Relaxed crystal structures

Li8N2Se (I41md), relaxed in r2SCAN:
{"group": "I4_1md", "cell": {"a": 7.019, "c": 9.898}, "sites": [["Li", "4a", 0, 0, 0], ["Li", "4a", 0, 0, 0.4224], ["Li", "8b", 0, 0.1535, 0.1934], ["Li", "16c", 0.1881, 0.2351, 0.5583], ["N", "8b", 0, 0.2685, 0.384], ["Se", "4a", 0, 0, 0.735]]}

MoN (P63mc), relaxed in r2SCAN:
{"group": "P6_3mc", "cell": {"a": 5.737, "c": 5.638}, "sites": [["Mo", "2a", 0, 0, 0], ["Mo", "6c", 0.4858, 0.5142, -0.0066], ["N", "2b", "1/3", "2/3", 0.2688], ["N", "6c", 0.1665, 0.8335, 0.7372]]}

MoN (P63/mmc), relaxed in LDA:
{"group": "P6_3/mmc", "cell": {"a": 2.815, "c": 5.608}, "sites": [["Mo", "2a", 0, 0, 0], ["N", "2c", "1/3", "2/3", 0.25]]}

KN3 (I4/mcm), relaxed in r2SCAN:
{"group": "I4/mcm", "cell": {"a": 6.101, "c": 7.015}, "sites": [["K", "4a", 0, 0, 0.25], ["N", "4d", 0, 0.5, 0], ["N", "8h", 0.1363, 0.6363, 0]]}

Sr(N3)2 (Fddd), relaxed in r2SCAN:
{"group": "Fddd", "origin": 1, "cell": {"a": 11.808, "b": 11.575, "c": 6.107}, "sites": [["Sr", "8a", 0, 0, 0], ["N", "16e", 0.3753, 0, 0], ["N", "32h", 0.3766, 0.0661, 0.1451]]}

Ba(N3)2 (Fddd), relaxed in r2SCAN:
{"group": "Fddd", "origin": 1, "cell": {"a": 12.471, "b": 12.172, "c": 6.358}, "sites": [["Ba", "8a", 0, 0, 0], ["N", "16e", 0.3758, 0, 0], ["N", "32h", 0.3766, 0.0639, 0.138]]}

BaN2 (I4/mmm), relaxed in r2SCAN:
{"group": "I4/mmm", "cell": {"a": 4.104, "c": 6.649}, "sites": [["Ba", "2a", 0, 0, 0], ["N", "4e", 0, 0, 0.4064]]}

KN5 (Cmcm), relaxed in r2SCAN:
{"group": "Cmcm", "cell": {"a": 6.004, "b": 9.224, "c": 7.167}, "sites": [["K", "4a", 0, 0, 0], ["N", "4c", 0, 0.2545, 0.25], ["N", "8g", 0.1776, 0.3389, 0.25], ["N", "8g", 0.1099, 0.4749, 0.25]]}

NaN3 (C2/m), relaxed in r2SCAN:
{"group": "C2/m", "cell": {"a": 6.124, "b": 3.65, "c": 5.201, "beta": 105.74}, "sites": [["Na", "2a", 0, 0, 0], ["N", "2d", 0, 0.5, 0.5], ["N", "4i", 0.106, 0.5, 0.7247]]}

VN (P-6m2), relaxed in LDA:
{"group": "P-6m2", "cell": {"a": 2.69, "c": 2.602}, "sites": [["V", "1a", 0, 0, 0], ["N", "1d", "1/3", "2/3", 0.5]]}
